Relaxed surfaces of Ac2PdRh3Ge4 (P-4m2)

Miller indices refer to the conventional cell with roughly a = 4.3 Å, c = 10.8 Å. A slab's termination, or an adsorbate's site, needn't be the most stable one. Unless it was free, the lattice is the bulk crystal's, which may come from another functional.

A (001) slab (2 Ac, 4 Ge, 1 Pd and 3 Rh atoms), relaxed in r2SCAN with the first 5 atoms held:
10
Lattice="4.3089 0 0 0 4.3089 0 0 0 25.1266" pbc="T T F"
Ge 2.154 0 10.416
Ac 0 2.154 11.858
Ge 2.154 0 13.295
Rh 0 0 14.542
Rh 2.154 2.154 14.542
Ge 0 2.154 8.008
Pd 0 0 9.169
Rh 2.154 2.154 9.176
Ge 0 2.154 15.889
Ac 2.154 0 16.982

A (001) slab (2 Ac, 4 Ge, 1 Pd and 3 Rh atoms), relaxed in r2SCAN with the first 5 atoms held:
10
Lattice="4.3089 0 0 0 4.3089 0 0 0 25.1311" pbc="T T F"
Ge 0 2.154 10.394
Ac 2.154 0 11.831
Ge 0 2.154 13.273
Pd 0 0 14.531
Rh 2.154 2.154 14.531
Ge 2.154 0 8.046
Rh 0 0 9.209
Rh 2.154 2.154 9.218
Ge 2.154 0 15.893
Ac 0 2.154 17.006

A (103) slab (8 Ac, 16 Ge, 4 Pd and 12 Rh atoms), relaxed in r2SCAN with the first 20 atoms held:
40
Lattice="4.3089 0 0 0 16.8245 0 0 0 25.4528" pbc="T T F"
Rh 0 3.446 10.658
Rh 2.154 11.859 10.658
Ge 0 0.993 11.079
Ge 2.154 9.398 11.07
Ac 0 6.82 11.341
Ac 2.154 15.242 11.353
Ge 2.154 4.244 11.616
Ge 0 12.664 11.624
Rh 2.154 1.791 12.037
Pd 0 10.203 12.037
Rh 0 0.136 13.416
Rh 2.154 8.548 13.416
Ge 2.154 6.087 13.828
Ge 0 14.507 13.837
Ac 0 3.509 14.099
Ac 2.154 11.931 14.111
Ge 2.154 0.934 14.374
Ge 0 9.353 14.382
Pd 0 6.892 14.795
Rh 2.154 15.305 14.795
Ge 2.154 12.703 8.322
Ge 0 4.355 8.357
Rh 0 6.754 8.375
Rh 2.154 15.121 8.413
Ge 0 16.178 8.575
Ac 2.154 1.85 8.664
Ge 2.154 7.639 8.713
Ac 0 10.242 8.664
Rh 2.154 5.099 9.344
Pd 0 13.508 9.301
Rh 0 13.649 16.114
Rh 2.154 5.226 16.153
Ge 2.154 2.527 16.706
Ge 0 11.098 16.716
Ac 0 0.029 16.83
Ac 2.154 8.472 16.787
Pd 0 3.591 17.105
Ge 0 6.024 17.149
Rh 2.154 11.978 17.069
Ge 2.154 14.376 17.102

A (102) slab (8 Ac, 16 Ge, 4 Pd and 12 Rh atoms), relaxed in r2SCAN with the first 12 atoms held:
40
Lattice="4.3089 0 0 0 13.7924 0 0 0 29.1331" pbc="T T F"
Ge 0 8.044 12.829
Ge 2.154 4.733 12.939
Ac 0 2.261 13.721
Pd 0 5.715 13.725
Rh 0 12.612 13.725
Ge 2.154 13.585 14.505
Ge 0 10.292 14.629
Rh 2.154 4.369 15.408
Ac 2.154 7.823 15.412
Rh 2.154 11.265 15.408
Ge 0 5.351 16.194
Ge 2.154 2.041 16.304
Ge 0 2.262 8.035
Ac 2.154 13.566 8.728
Rh 2.154 2.779 8.991
Rh 2.154 9.877 9.131
Ge 0 10.955 9.128
Ge 2.154 7.508 9.63
Ac 0 4.948 10.039
Pd 0 8.458 10.382
Rh 0 1.547 10.561
Ge 0 12.977 11.239
Ge 2.154 2.487 11.333
Ac 2.154 10.558 11.974
Rh 2.154 0.126 12.09
Rh 2.154 7.062 12.056
Pd 0 3.022 17.099
Rh 0 9.998 17.058
Ac 0 13.328 17.088
Ge 0 7.63 17.792
Ge 2.154 10.944 17.903
Rh 2.154 8.564 18.562
Rh 2.154 1.622 18.754
Ac 2.154 5.109 19.096
Ge 0 2.556 19.551
Ge 2.154 12.865 19.837
Pd 0 0.175 20.04
Rh 0 7.292 20.125
Ac 0 10.278 20.438
Ge 2.154 7.797 21.085

A (113) slab (10 Ac, 20 Ge, 5 Pd and 15 Rh atoms), relaxed in r2SCAN with the first 18 atoms held:
50
Lattice="6.0938 0 0 3.0469 14.1249 0 0 0 27.176" pbc="T T F"
Rh 3.047 2.133 11.732
Rh 6.094 2.133 11.732
Ge 1.523 0.197 12.086
Ac 4.57 5.166 12.307
Ge 7.617 10.155 12.546
Rh 3.047 8.21 12.893
Pd 6.094 8.21 12.893
Ge 1.523 6.265 13.241
Ac 4.57 11.254 13.479
Ge 4.57 2.098 13.7
Rh 3.047 0.161 14.055
Rh 6.094 0.161 14.055
Ge 7.617 12.35 14.409
Ac 1.523 3.194 14.63
Ge 4.57 8.183 14.869
Pd 3.047 6.238 15.216
Rh 6.094 6.238 15.216
Ge 4.57 4.293 15.563
Ge 4.625 0.292 7.89
Pd 6.107 12.572 8.468
Rh 2.9 12.5 8.574
Ac 1.537 1.604 8.68
Ge 7.542 10.58 8.751
Ge 4.566 6.093 9.059
Rh 3.154 4.218 9.674
Rh 5.992 4.221 9.673
Ge 4.576 2.221 9.756
Ac 7.606 7.227 9.78
Ge 4.557 12.182 10.301
Pd 3.084 10.165 10.609
Rh 6.041 10.205 10.638
Ge 4.566 8.168 10.857
Ac 7.628 13.314 11.147
Ge 1.526 4.1 11.424
Ac 7.611 9.274 15.756
Ge 1.528 0.207 16.064
Rh 3.068 12.367 16.313
Rh 6.08 12.378 16.324
Ge 4.575 10.36 16.622
Ac 4.587 1.194 17.116
Ge 1.506 6.2 17.249
Rh 2.887 4.15 17.291
Pd 6.207 4.125 17.376
Ge 1.582 2.18 18.016
Ac 4.554 7.113 18.212
Ge 7.623 12.203 18.295
Rh 2.936 10.18 18.37
Rh 6.211 10.183 18.37
Ge 7.613 8.272 19.001
Ac 4.577 12.689 19.101
